Relaxed structures from a DFT study of SiMe4 adsorbed on 4H-SiC(0001), with one OH on each top Si atom

They can include metastable forms and reference structures, such as a clean host or a free molecule. Learned potentials proposed many of the starting structures, and made any amorphous part.

A slab (C52H36O12Si49), relaxed in r2SCAN+rVV10 with the first 36 atoms held:
149
Lattice="10.6518 0 0 -5.3259 9.2248 0 0 0 32" pbc="T T F"
H 0 0 5
H 5.326 0 5
H 2.663 1.538 5
H 7.989 1.538 5
H 0 3.075 5
H 5.326 3.075 5
H -2.663 4.613 5
H 2.663 4.613 5
H 0 6.15 5
H 5.326 6.15 5
H -2.663 7.688 5
H 2.663 7.688 5
C 0 0 6.098
C 5.326 0 6.098
C 2.663 1.537 6.098
C 7.989 1.537 6.098
C 0 3.075 6.098
C 5.326 3.075 6.098
C -2.663 4.612 6.098
C 2.663 4.612 6.098
C 0 6.15 6.098
C 5.326 6.15 6.098
C -2.663 7.687 6.098
C 2.663 7.687 6.098
Si 3.551 0 6.729
Si 8.877 0 6.729
Si 0.888 1.537 6.729
Si 6.213 1.537 6.729
Si -1.775 3.075 6.729
Si 3.551 3.075 6.729
Si 0.888 4.612 6.729
Si 6.213 4.612 6.729
Si -1.775 6.15 6.729
Si 3.551 6.15 6.729
Si -4.438 7.687 6.729
Si 0.888 7.687 6.729
C 3.551 0.001 8.617
C 8.877 0.001 8.617
C 0.888 1.536 8.617
C 6.214 1.536 8.617
C -1.775 3.076 8.617
C 3.551 3.076 8.617
C 0.888 4.611 8.617
C 6.214 4.611 8.617
C -1.775 6.151 8.617
C 3.551 6.151 8.617
C -4.438 7.686 8.617
C 0.888 7.686 8.617
Si 2.663 1.539 9.246
Si 7.989 1.539 9.246
Si 0 3.073 9.246
Si 5.326 3.073 9.246
Si -2.663 4.614 9.246
Si 2.663 4.614 9.246
Si 0 6.148 9.246
Si 5.326 6.148 9.246
Si -2.663 7.689 9.246
Si 2.663 7.689 9.246
Si -5.326 9.223 9.246
Si 0 9.223 9.246
C 2.663 1.542 11.129
C 7.989 1.542 11.13
C 0 3.07 11.13
C 5.326 3.07 11.129
C -2.663 4.617 11.129
C 2.663 4.616 11.129
C 0 6.145 11.129
C 5.326 6.145 11.129
C -2.663 7.691 11.129
C 2.664 7.691 11.129
C 0 9.22 11.129
C 5.327 9.22 11.129
Si 1.776 0.006 11.764
Si 7.102 0.006 11.764
Si 4.439 1.531 11.764
Si 9.765 1.53 11.765
Si 1.776 3.081 11.765
Si 7.101 3.081 11.763
Si -0.888 4.605 11.764
Si 4.438 4.606 11.764
Si -3.55 6.156 11.764
Si 1.776 6.156 11.763
Si -0.887 7.68 11.763
Si 4.439 7.681 11.764
C 1.782 0.017 13.655
C 7.107 0.017 13.656
C 4.444 1.52 13.656
C 9.77 1.519 13.658
C 1.781 3.092 13.657
C 7.106 3.092 13.654
C -0.883 4.594 13.655
C 4.444 4.596 13.656
C -3.545 6.167 13.657
C 1.781 6.166 13.654
C -0.882 7.669 13.654
C 4.445 7.67 13.655
Si 2.676 1.557 14.266
Si 8 1.558 14.263
Si 0.012 3.054 14.267
Si 5.338 3.056 14.264
Si -2.651 4.632 14.265
Si 2.675 4.632 14.266
Si 0.012 6.129 14.262
Si 5.338 6.13 14.266
Si -2.65 7.707 14.265
Si 2.676 7.706 14.262
Si -5.312 9.204 14.267
Si 0.012 9.204 14.263
O 2.782 1.632 15.915
O 8.096 1.642 15.912
O 0.117 2.978 15.915
O 5.447 2.985 15.913
O -2.549 4.706 15.914
O 2.781 4.709 15.915
O 0.118 6.051 15.909
O 5.44 6.057 15.915
O -2.543 7.785 15.914
O 2.784 7.778 15.909
O -5.195 9.127 15.914
O 0.113 9.124 15.912
H 1.983 1.992 16.329
H 7.308 2.036 16.32
H -0.679 2.611 16.331
H 4.646 2.638 16.336
H 1.984 5.074 16.33
H 7.305 5.074 16.325
H -0.678 5.688 16.329
H 4.64 5.693 16.325
H 1.99 8.143 16.329
H -3.339 8.158 16.324
H 4.676 8.747 16.346
H -0.691 8.768 16.322
H 8.614 0.283 17.917
H 0.756 7.389 18.008
H 5.755 1.23 18.092
C 8.676 0.032 18.978
C 0.892 7.41 19.091
H 3.964 8.358 19.083
C 5.875 1.224 19.178
H 1.522 6.557 19.358
H 9.199 0.853 19.477
H 6.303 2.185 19.476
H -0.091 7.245 19.542
H 4.878 1.154 19.621
Si 1.638 9.017 19.703
C 1.755 8.953 21.572
H 2.401 8.135 21.899
H 7.492 0.656 21.977
H 0.773 8.799 22.026

A slab (C52H36O12Si49), relaxed in r2SCAN+rVV10 with the first 36 atoms held:
149
Lattice="10.6518 0 0 -5.3259 9.2248 0 0 0 32" pbc="T T F"
H 0 0 5
H 5.326 0 5
H 2.663 1.538 5
H 7.989 1.538 5
H 0 3.075 5
H 5.326 3.075 5
H -2.663 4.613 5
H 2.663 4.613 5
H 0 6.15 5
H 5.326 6.15 5
H -2.663 7.688 5
H 2.663 7.688 5
C 0 0 6.098
C 5.326 0 6.098
C 2.663 1.537 6.098
C 7.989 1.537 6.098
C 0 3.075 6.098
C 5.326 3.075 6.098
C -2.663 4.612 6.098
C 2.663 4.612 6.098
C 0 6.15 6.098
C 5.326 6.15 6.098
C -2.663 7.687 6.098
C 2.663 7.687 6.098
Si 3.551 0 6.729
Si 8.877 0 6.729
Si 0.888 1.537 6.729
Si 6.213 1.537 6.729
Si -1.775 3.075 6.729
Si 3.551 3.075 6.729
Si 0.888 4.612 6.729
Si 6.213 4.612 6.729
Si -1.775 6.15 6.729
Si 3.551 6.15 6.729
Si -4.438 7.687 6.729
Si 0.888 7.687 6.729
C 3.551 0.001 8.617
C 8.877 0.001 8.617
C 0.888 1.536 8.617
C 6.214 1.536 8.617
C -1.775 3.076 8.617
C 3.551 3.076 8.617
C 0.888 4.611 8.617
C 6.214 4.611 8.617
C -1.775 6.151 8.617
C 3.551 6.151 8.617
C -4.438 7.686 8.617
C 0.888 7.686 8.617
Si 2.663 1.539 9.246
Si 7.989 1.539 9.246
Si 0 3.073 9.246
Si 5.326 3.073 9.246
Si -2.663 4.614 9.246
Si 2.663 4.614 9.246
Si 0 6.148 9.246
Si 5.326 6.148 9.246
Si -2.663 7.689 9.246
Si 2.663 7.689 9.246
Si -5.326 9.223 9.246
Si 0 9.223 9.246
C 2.663 1.542 11.129
C 7.989 1.541 11.129
C 0 3.07 11.13
C 5.326 3.07 11.129
C -2.663 4.617 11.129
C 2.663 4.617 11.129
C 0 6.145 11.13
C 5.326 6.145 11.129
C -2.663 7.692 11.129
C 2.663 7.691 11.129
C 0 9.22 11.129
C 5.326 9.22 11.129
Si 1.775 0.007 11.764
Si 7.101 0.006 11.764
Si 4.438 1.53 11.764
Si 9.764 1.531 11.764
Si 1.776 3.081 11.764
Si 7.101 3.081 11.763
Si -0.887 4.605 11.765
Si 4.438 4.606 11.764
Si -3.551 6.156 11.762
Si 1.775 6.156 11.765
Si -0.887 7.68 11.765
Si 4.438 7.681 11.764
C 1.78 0.018 13.655
C 7.106 0.016 13.655
C 4.444 1.519 13.656
C 9.77 1.52 13.656
C 1.782 3.092 13.655
C 7.106 3.091 13.655
C -0.882 4.594 13.658
C 4.444 4.595 13.656
C -3.546 6.167 13.653
C 1.78 6.166 13.657
C -0.882 7.669 13.657
C 4.443 7.67 13.656
Si 2.675 1.557 14.265
Si 8 1.556 14.264
Si 0.013 3.053 14.266
Si 5.338 3.054 14.264
Si -2.652 4.632 14.26
Si 2.676 4.632 14.266
Si 0.012 6.129 14.267
Si 5.338 6.13 14.263
Si -2.652 7.707 14.262
Si 2.675 7.706 14.265
Si -5.314 9.205 14.265
Si 0.012 9.204 14.266
O 2.78 1.634 15.913
O 8.105 1.625 15.911
O 0.128 2.976 15.914
O 5.444 2.977 15.912
O -2.561 4.715 15.909
O 2.782 4.707 15.914
O 0.121 6.053 15.916
O 5.448 6.058 15.912
O -2.55 7.786 15.91
O 2.779 7.781 15.914
O -5.211 9.133 15.914
O 0.118 9.128 15.915
H 1.983 2.006 16.323
H 7.303 1.972 16.332
H -0.648 2.581 16.341
H 4.643 2.622 16.329
H 1.984 5.07 16.328
H 7.29 5.092 16.309
H -0.671 5.684 16.337
H 4.648 5.706 16.333
H 1.98 8.146 16.326
H -3.345 8.158 16.324
H -0.68 8.764 16.331
H 4.642 8.769 16.327
H 8.694 3.301 17.943
H -2.257 6.406 18.032
H 5.901 4.419 18.079
C 8.752 3.279 19.034
C -2.198 6.318 19.119
C 5.969 4.518 19.165
H -0.847 3.349 19.318
H 8.378 2.309 19.371
H -1.147 6.42 19.403
H 5.367 5.381 19.461
H -2.736 7.171 19.543
H 5.507 3.627 19.599
Si 7.747 4.695 19.734
C 7.809 4.663 21.605
H 7.407 3.727 22.001
H -1.817 4.762 21.968
H 7.227 5.481 22.036

A slab (C52H36O12Si49), relaxed in r2SCAN+rVV10 with the first 36 atoms held:
149
Lattice="10.6518 0 0 -5.3259 9.2248 0 0 0 32" pbc="T T F"
H 0 0 5
H 5.326 0 5
H 2.663 1.538 5
H 7.989 1.538 5
H 0 3.075 5
H 5.326 3.075 5
H -2.663 4.613 5
H 2.663 4.613 5
H 0 6.15 5
H 5.326 6.15 5
H -2.663 7.688 5
H 2.663 7.688 5
C 0 0 6.098
C 5.326 0 6.098
C 2.663 1.537 6.098
C 7.989 1.537 6.098
C 0 3.075 6.098
C 5.326 3.075 6.098
C -2.663 4.612 6.098
C 2.663 4.612 6.098
C 0 6.15 6.098
C 5.326 6.15 6.098
C -2.663 7.687 6.098
C 2.663 7.687 6.098
Si 3.551 0 6.729
Si 8.877 0 6.729
Si 0.888 1.537 6.729
Si 6.213 1.537 6.729
Si -1.775 3.075 6.729
Si 3.551 3.075 6.729
Si 0.888 4.612 6.729
Si 6.213 4.612 6.729
Si -1.775 6.15 6.729
Si 3.551 6.15 6.729
Si -4.438 7.687 6.729
Si 0.888 7.687 6.729
C 3.551 0.001 8.617
C 8.877 0.001 8.617
C 0.888 1.536 8.617
C 6.214 1.536 8.617
C -1.775 3.076 8.617
C 3.551 3.076 8.617
C 0.888 4.611 8.617
C 6.214 4.611 8.617
C -1.775 6.151 8.617
C 3.551 6.151 8.617
C -4.438 7.686 8.617
C 0.888 7.686 8.617
Si 2.663 1.539 9.246
Si 7.989 1.539 9.246
Si 0 3.073 9.246
Si 5.326 3.073 9.246
Si -2.663 4.614 9.246
Si 2.663 4.614 9.246
Si 0 6.148 9.246
Si 5.326 6.148 9.246
Si -2.663 7.689 9.246
Si 2.663 7.689 9.246
Si -5.326 9.223 9.246
Si 0 9.223 9.246
C 2.663 1.542 11.128
C 7.989 1.542 11.129
C 0 3.071 11.13
C 5.326 3.07 11.129
C -2.663 4.617 11.13
C 2.663 4.617 11.129
C 0.001 6.145 11.13
C 5.326 6.146 11.129
C -2.662 7.692 11.129
C 2.663 7.692 11.13
C 0.001 9.22 11.129
C 5.326 9.22 11.129
Si 1.776 0.007 11.763
Si 7.102 0.006 11.765
Si 4.438 1.531 11.763
Si 9.764 1.531 11.764
Si 1.776 3.082 11.764
Si 7.102 3.081 11.764
Si -0.887 4.606 11.765
Si 4.439 4.606 11.764
Si -3.55 6.157 11.763
Si 1.776 6.156 11.765
Si -0.887 7.681 11.764
Si 4.439 7.681 11.765
C 1.781 0.018 13.654
C 7.107 0.017 13.657
C 4.444 1.52 13.654
C 9.77 1.52 13.655
C 1.782 3.092 13.655
C 7.107 3.091 13.656
C -0.882 4.596 13.659
C 4.444 4.596 13.655
C -3.545 6.168 13.654
C 1.781 6.167 13.657
C -0.881 7.671 13.655
C 4.444 7.67 13.657
Si 2.675 1.558 14.264
Si 8.002 1.557 14.266
Si 0.013 3.054 14.264
Si 5.337 3.055 14.262
Si -2.651 4.632 14.263
Si 2.676 4.632 14.266
Si 0.013 6.132 14.266
Si 5.339 6.13 14.265
Si -2.65 7.709 14.262
Si 2.676 7.707 14.266
Si -5.313 9.205 14.265
Si 0.013 9.206 14.265
O 2.779 1.633 15.913
O 8.116 1.629 15.915
O 0.12 2.969 15.911
O 5.438 2.98 15.91
O -2.561 4.713 15.912
O 2.78 4.705 15.914
O 0.123 6.065 15.914
O 5.449 6.05 15.914
O -2.544 7.792 15.91
O 2.781 7.781 15.915
O -5.207 9.129 15.913
O 0.117 9.134 15.914
H 1.982 2.004 16.324
H 7.317 1.974 16.343
H -0.666 2.575 16.322
H 4.642 2.614 16.326
H 1.982 5.063 16.332
H 7.283 5.076 16.31
H -0.681 5.737 16.344
H 4.653 5.684 16.331
H 1.98 8.139 16.328
H -3.335 8.173 16.323
H -0.684 8.776 16.328
H 4.65 8.758 16.327
H 6.702 3.497 18.044
H -0.918 4.253 17.991
H -3.111 6.502 18.062
C 6.828 3.44 19.128
C -0.902 4.342 19.079
C -3.147 6.424 19.151
H -0.181 5.121 19.342
H 7.165 2.428 19.373
H -0.526 3.396 19.478
H 6.483 6.651 19.466
H 5.841 3.577 19.578
H -2.496 7.205 19.553
Si -2.611 4.729 19.742
C -2.573 4.71 21.615
H 8.37 3.728 21.995
H 7.1 4.95 22.035
H -1.858 5.439 22.004

A slab (C52H36O12Si49), relaxed in r2SCAN+rVV10 with the first 36 atoms held:
149
Lattice="10.6518 0 0 -5.3259 9.2248 0 0 0 32" pbc="T T F"
H 0 0 5
H 5.326 0 5
H 2.663 1.538 5
H 7.989 1.538 5
H 0 3.075 5
H 5.326 3.075 5
H -2.663 4.613 5
H 2.663 4.613 5
H 0 6.15 5
H 5.326 6.15 5
H -2.663 7.688 5
H 2.663 7.688 5
C 0 0 6.098
C 5.326 0 6.098
C 2.663 1.537 6.098
C 7.989 1.537 6.098
C 0 3.075 6.098
C 5.326 3.075 6.098
C -2.663 4.612 6.098
C 2.663 4.612 6.098
C 0 6.15 6.098
C 5.326 6.15 6.098
C -2.663 7.687 6.098
C 2.663 7.687 6.098
Si 3.551 0 6.729
Si 8.877 0 6.729
Si 0.888 1.537 6.729
Si 6.213 1.537 6.729
Si -1.775 3.075 6.729
Si 3.551 3.075 6.729
Si 0.888 4.612 6.729
Si 6.213 4.612 6.729
Si -1.775 6.15 6.729
Si 3.551 6.15 6.729
Si -4.438 7.687 6.729
Si 0.888 7.687 6.729
C 3.551 0.001 8.617
C 8.877 0.001 8.617
C 0.888 1.536 8.617
C 6.214 1.536 8.617
C -1.775 3.076 8.617
C 3.551 3.076 8.617
C 0.888 4.611 8.617
C 6.214 4.611 8.617
C -1.775 6.151 8.617
C 3.551 6.151 8.617
C -4.438 7.686 8.617
C 0.888 7.686 8.617
Si 2.663 1.539 9.246
Si 7.989 1.539 9.246
Si 0 3.073 9.246
Si 5.326 3.073 9.246
Si -2.663 4.614 9.246
Si 2.663 4.614 9.246
Si 0 6.148 9.246
Si 5.326 6.148 9.246
Si -2.663 7.689 9.246
Si 2.663 7.689 9.246
Si -5.326 9.223 9.246
Si 0 9.223 9.246
C 2.663 1.542 11.129
C 7.989 1.542 11.13
C 0 3.07 11.129
C 5.327 3.07 11.13
C -2.663 4.617 11.13
C 2.663 4.617 11.129
C 0 6.145 11.129
C 5.326 6.145 11.129
C -2.663 7.692 11.129
C 2.663 7.692 11.129
C 0 9.22 11.129
C 5.326 9.22 11.129
Si 1.776 0.006 11.764
Si 7.101 0.006 11.764
Si 4.439 1.53 11.764
Si 9.765 1.531 11.764
Si 1.776 3.081 11.765
Si 7.102 3.081 11.765
Si -0.887 4.606 11.764
Si 4.439 4.605 11.764
Si -3.55 6.156 11.764
Si 1.776 6.156 11.764
Si -0.887 7.681 11.764
Si 4.438 7.681 11.764
C 1.781 0.017 13.656
C 7.107 0.016 13.656
C 4.444 1.52 13.656
C 9.77 1.52 13.656
C 1.781 3.091 13.657
C 7.108 3.091 13.658
C -0.881 4.595 13.655
C 4.444 4.595 13.656
C -3.545 6.167 13.655
C 1.781 6.166 13.655
C -0.882 7.67 13.656
C 4.443 7.671 13.655
Si 2.675 1.557 14.266
Si 8.002 1.555 14.265
Si 0.012 3.055 14.267
Si 5.338 3.054 14.266
Si -2.65 4.633 14.263
Si 2.675 4.632 14.264
Si 0.012 6.13 14.266
Si 5.338 6.131 14.261
Si -2.65 7.708 14.265
Si 2.675 7.706 14.265
Si -5.313 9.205 14.266
Si 0.012 9.204 14.265
O 2.781 1.632 15.915
O 8.115 1.618 15.912
O 0.115 2.981 15.915
O 5.439 2.972 15.914
O -2.543 4.717 15.911
O 2.781 4.707 15.912
O 0.116 6.055 15.914
O 5.441 6.059 15.91
O -2.544 7.785 15.914
O 2.78 7.777 15.914
O -5.206 9.13 15.914
O 0.117 9.13 15.914
H 7.307 1.935 16.345
H 1.986 2.002 16.329
H -0.681 2.616 16.331
H 4.645 2.592 16.323
H 1.983 5.065 16.331
H 7.316 5.096 16.322
H -0.684 5.691 16.327
H 4.632 5.726 16.329
H 1.979 8.136 16.327
H -3.334 8.167 16.33
H -0.68 8.762 16.326
H 4.646 8.774 16.331
H 7.371 3.385 17.979
H 4.398 4.323 18.044
H 6.727 6.45 18.056
C 7.28 3.309 19.064
C 4.438 4.434 19.13
C 6.839 6.34 19.137
H 6.867 2.324 19.3
H 3.795 5.274 19.404
H -2.755 6.468 19.38
H 8.288 3.357 19.483
H 3.999 3.53 19.563
H 6.291 7.162 19.604
Si 6.194 4.683 19.732
C 6.22 4.648 21.605
H 5.874 3.686 21.989
H 7.228 4.816 21.991
H 5.573 5.423 22.025
